Relaxed structures: P4/mmm CoPt(101) on Fm-3m HfB12(111)

2 cells of CoPt(101) on 1 of HfB12(111), with [11-1] along [10-1]; the film is strained by −1.4% and −2.6% in the plane and +2.2% along its normal. The learned potential PET-MAD placed the film on the substrate, for up to three pairs of terminations. DFT then relaxed up to 6 Å on each side of the interface, with the rest of the substrate held and the rest of the film rigid, and the same atoms of each slab alone.

The interface (36 B, 12 Co, 3 Hf and 12 Pt atoms), relaxed in r2SCAN+rVV10:
63
Lattice="5.2068 0 0 -2.6034 4.5093 0 0 0 38.4" pbc="T T F"
B 0.519 1.277 7.07
B -1.231 4.288 7.059
B 4.021 1.313 7.36
B 1.444 2.669 7.446
B 3.189 2.789 7.384
B 0.443 4.391 7.424
B 0.035 1.965 8.688
B -0.87 3.58 8.692
B 0.853 3.489 8.828
Hf 2.595 1.493 9.588
B 0 1.025 10.106
B -1.711 4.015 10.107
B 1.728 3.997 10.146
B 1.768 0 11.571
B 3.439 0 11.571
B -0.884 1.531 11.571
B 0.884 1.531 11.571
B -1.719 2.978 11.571
B 1.719 2.978 11.571
B 0.884 0.51 13.015
B 4.323 0.51 13.015
B 2.603 3.488 13.015
Hf 0 3.006 13.697
B 1.723 0.988 14.376
B 3.491 0.989 14.366
B 2.608 2.52 14.375
B -0.84 1.506 15.809
B 0.839 1.504 15.83
B -1.722 3.035 15.821
B 1.72 3.03 15.83
B -0.888 4.481 15.816
B 0.877 4.48 15.808
B 2.605 0.48 17.265
B 1.726 2.009 17.299
B 3.492 2.008 17.267
Hf 5.184 0.004 17.76
B -0.841 2.463 18.638
B 0.046 4.004 18.636
B 0.907 2.483 18.713
Pt 2.469 1.578 20.276
Pt -1.404 3.815 20.279
Co -0.154 1.51 20.364
Co 1.216 3.882 20.358
Co 2.481 0.09 22.49
Pt 5.094 0.064 22.537
Pt 1.159 2.336 22.503
Co 3.765 2.311 22.489
Co 1.137 0.844 24.706
Pt 3.735 0.844 24.688
Pt -0.163 3.094 24.685
Co 2.436 3.095 24.709
Co -0.172 1.596 26.884
Pt 2.431 1.596 26.884
Pt -1.474 3.851 26.884
Co 1.13 3.851 26.884
Co 2.4 0.111 29.099
Pt 5.003 0.111 29.099
Pt 1.098 2.366 29.099
Co 3.702 2.366 29.099
Co 1.067 0.881 31.315
Pt 3.67 0.881 31.315
Pt -0.235 3.136 31.315
Co 2.368 3.136 31.315

The slab of Fm-3m HfB12(111) alone (36 B and 3 Hf atoms), relaxed in r2SCAN+rVV10:
39
Lattice="5.2068 0 0 -2.6034 4.5093 0 0 0 25.6" pbc="T T F"
B 0.519 1.277 7.068
B -1.231 4.288 7.057
B 4.021 1.313 7.358
B 1.444 2.669 7.444
B 3.189 2.789 7.382
B 0.443 4.391 7.422
B 0.035 1.965 8.686
B -0.87 3.58 8.69
B 0.853 3.489 8.825
Hf 2.595 1.493 9.586
B 0 1.025 10.104
B -1.711 4.015 10.105
B 1.728 3.997 10.144
B 1.768 0 11.569
B 3.439 0 11.569
B -0.884 1.531 11.569
B 0.884 1.531 11.569
B -1.719 2.978 11.569
B 1.719 2.978 11.569
B 0.884 0.51 13.013
B 4.323 0.51 13.013
B 2.603 3.488 13.013
Hf 0 3.006 13.695
B 1.717 0.991 14.378
B 3.491 0.989 14.371
B 2.607 2.524 14.377
B -0.852 1.506 15.826
B 0.834 1.502 15.833
B -1.729 3.04 15.829
B 1.718 3.034 15.83
B -0.893 4.486 15.823
B 0.875 4.487 15.819
B 2.596 0.512 17.277
B 1.72 2.011 17.287
B 3.455 2.017 17.283
Hf 2.609 4.495 17.747
B 0.777 2.548 18.523
B -0.829 2.567 18.535
B -0.017 3.946 18.527

The strained slab of P4/mmm CoPt(101) alone (12 Co and 12 Pt atoms), relaxed in r2SCAN+rVV10:
24
Lattice="5.2068 0 0 -2.6034 4.5093 0 0 0 25.6" pbc="T T F"
Pt 2.518 1.548 7.309
Pt -1.388 3.801 7.309
Co -0.121 1.568 7.37
Co 1.173 3.827 7.402
Co 2.45 0.083 9.473
Pt 5.066 0.08 9.54
Pt 1.157 2.329 9.54
Co 3.749 2.34 9.486
Pt 3.727 0.848 11.707
Co 1.12 0.852 11.724
Pt -0.177 3.105 11.707
Co 2.426 3.103 11.714
Co -0.197 1.612 13.908
Pt 2.406 1.612 13.908
Pt -1.499 3.866 13.908
Co 1.104 3.866 13.908
Co 2.375 0.127 16.123
Pt 4.978 0.127 16.123
Pt 1.073 2.382 16.123
Co 3.676 2.382 16.123
Co 1.042 0.897 18.339
Pt 3.645 0.897 18.339
Pt -0.26 3.151 18.339
Co 2.343 3.151 18.339

The interface (36 B, 12 Co, 3 Hf and 12 Pt atoms), relaxed in r2SCAN+rVV10:
63
Lattice="5.2068 0 0 -2.6034 4.5093 0 0 0 38.4" pbc="T T F"
B 2.607 0.581 7.148
B 1.802 1.966 7.15
B 3.405 1.969 7.149
Hf 5.2 0.007 8.037
B -0.868 2.506 8.4
B 0.868 2.508 8.398
B 0.001 4.012 8.399
B 1.719 0.025 9.865
B 3.486 0.025 9.867
B 0.879 1.478 9.864
B 4.325 1.479 9.867
B 1.763 3.007 9.866
B 3.441 3.008 9.867
B 0.001 1.986 11.313
B -0.883 3.517 11.314
B 0.884 3.517 11.314
Hf 2.603 1.503 11.99
B 0 1.021 12.671
B -1.719 3.999 12.671
B 1.719 3.999 12.671
B 1.768 0 14.115
B 3.439 0 14.115
B -0.884 1.531 14.115
B 0.884 1.531 14.115
B -1.719 2.978 14.115
B 1.719 2.978 14.115
B 0.86 0.521 15.558
B 4.299 0.526 15.601
B 2.575 3.501 15.559
Hf 0.072 2.965 16.056
B 1.712 1.029 16.919
B 2.555 2.503 16.92
B 3.522 0.981 17.054
B -1.407 2.804 18.062
B -0.543 4.303 18.064
B -0.593 1.331 18.501
B 1.14 4.338 18.495
B 1.117 1.269 18.597
B 2.048 2.888 18.597
Co 4.922 0.144 20.221
Pt 2.307 0.154 20.205
Pt 3.609 2.408 20.205
Co 0.983 2.419 20.329
Pt 1.017 0.892 22.443
Co 3.614 0.899 22.426
Co -0.295 3.156 22.438
Pt 2.322 3.151 22.444
Pt -0.326 1.67 24.628
Co 2.279 1.668 24.62
Co -1.632 3.926 24.633
Pt 0.975 3.923 24.628
Pt 2.262 0.175 26.817
Co 4.865 0.175 26.817
Co 0.96 2.429 26.817
Pt 3.564 2.429 26.817
Pt 0.929 0.944 29.033
Co 3.532 0.944 29.033
Co -0.373 3.199 29.033
Pt 2.23 3.199 29.033
Pt -0.404 1.714 31.248
Co 2.199 1.714 31.248
Co -1.706 3.969 31.248
Pt 0.897 3.969 31.248

The slab of Fm-3m HfB12(111) alone (36 B and 3 Hf atoms), relaxed in r2SCAN+rVV10:
39
Lattice="5.2068 0 0 -2.6034 4.5093 0 0 0 25.6" pbc="T T F"
B 2.607 0.581 7.055
B 1.802 1.966 7.058
B 3.405 1.969 7.056
Hf 5.2 0.007 7.944
B -0.868 2.506 8.308
B 0.868 2.508 8.306
B 0.001 4.012 8.306
B 1.719 0.025 9.773
B 3.486 0.025 9.775
B 0.879 1.478 9.771
B 4.325 1.479 9.774
B 1.763 3.007 9.774
B 3.441 3.008 9.774
B 0.001 1.986 11.22
B -0.883 3.517 11.221
B 0.884 3.517 11.222
Hf 2.603 1.503 11.897
B 0 1.021 12.579
B -1.719 3.999 12.579
B 1.719 3.999 12.579
B 1.768 0 14.023
B 3.439 0 14.023
B -0.884 1.531 14.023
B 0.884 1.531 14.023
B -1.719 2.978 14.023
B 1.719 2.978 14.023
B 2.602 3.521 15.438
B 0.876 0.542 15.489
B 4.316 0.533 15.495
Hf 0 2.891 16.093
B 2.604 2.517 16.763
B 3.513 1.041 16.923
B 1.677 1.054 16.93
B 1.594 2.618 18.154
B 3.592 2.617 18.178
B -0.875 4.175 18.16
B 0.843 4.163 18.157
B 0.833 1.135 18.483
B 4.338 1.134 18.489
